Relaxed point defects in CdAlSbTe (R3m)

Each is one defect in a periodic cell, named by the atoms that it adds and removes. Nearby atoms may have rearranged, and its site needn't be the most stable one. Unless it was free, the lattice is the bulk crystal's, which may come from another functional.

One Te vacancy (Al16Cd16Sb16Te15), relaxed in r2SCAN+rVV10:
63
Lattice="8.8893 -5.1323 -7.3803 0 10.2645 -7.3803 17.7786 10.2645 -7.3803" pbc="T T T"
Sb 20.041 11.571 -19.37
Sb 24.43 11.526 -19.336
Sb 22.197 15.394 -19.336
Al 24.438 14.109 -18.561
Te 15.626 6.66 -15.851
Te 19.931 6.66 -15.851
Te 13.581 10.202 -15.851
Te 21.976 10.202 -15.851
Te 15.734 13.931 -15.851
Te 19.824 13.931 -15.851
Cd 16.261 9.388 -14.856
Cd 19.296 9.388 -14.856
Cd 17.779 12.017 -14.856
Cd 17.779 5.183 -14.768
Cd 13.378 12.805 -14.768
Cd 22.18 12.805 -14.768
Cd 8.889 5.132 -14.747
Cd 13.429 5.21 -14.744
Cd 22.128 5.21 -14.744
Cd 11.226 9.025 -14.744
Cd 24.331 9.025 -14.744
Cd 15.576 16.559 -14.744
Cd 19.982 16.559 -14.744
Sb 15.598 9.005 -12.071
Sb 19.959 9.005 -12.071
Sb 17.779 12.783 -12.071
Sb 11.127 1.262 -11.956
Sb 15.516 1.306 -11.99
Sb 8.889 5.132 -11.969
Sb 13.36 5.13 -11.956
Sb 17.779 5.154 -11.98
Sb 6.656 9.006 -11.956
Sb 11.122 9.006 -11.956
Sb 8.889 12.785 -11.99
Sb 13.352 12.82 -11.98
Al 11.12 3.845 -11.181
Al 8.889 7.707 -11.181
Al 13.373 7.721 -11.212
Al 17.779 7.728 -11.154
Al 22.184 7.721 -11.212
Al 15.582 11.533 -11.154
Al 19.976 11.533 -11.154
Al 17.779 15.352 -11.212
Al 15.589 3.864 -11.114
Al 19.968 3.864 -11.114
Al 11.141 11.568 -11.114
Al 13.331 15.361 -11.114
Te 8.889 -0.07 -8.536
Te 6.641 3.834 -8.52
Te 11.138 3.834 -8.52
Te 4.384 7.734 -8.536
Te 8.889 7.729 -8.52
Te 13.395 7.734 -8.536
Te 17.779 7.672 -8.496
Te 15.534 11.561 -8.496
Cd 8.889 2.52 -7.423
Cd 6.627 6.438 -7.423
Cd 11.151 6.438 -7.423
Sb 4.426 2.555 -4.6
Al 8.889 5.132 -4.195
Al 6.638 1.304 -3.734
Al 4.448 5.096 -3.734
Te 2.245 1.296 -1.115
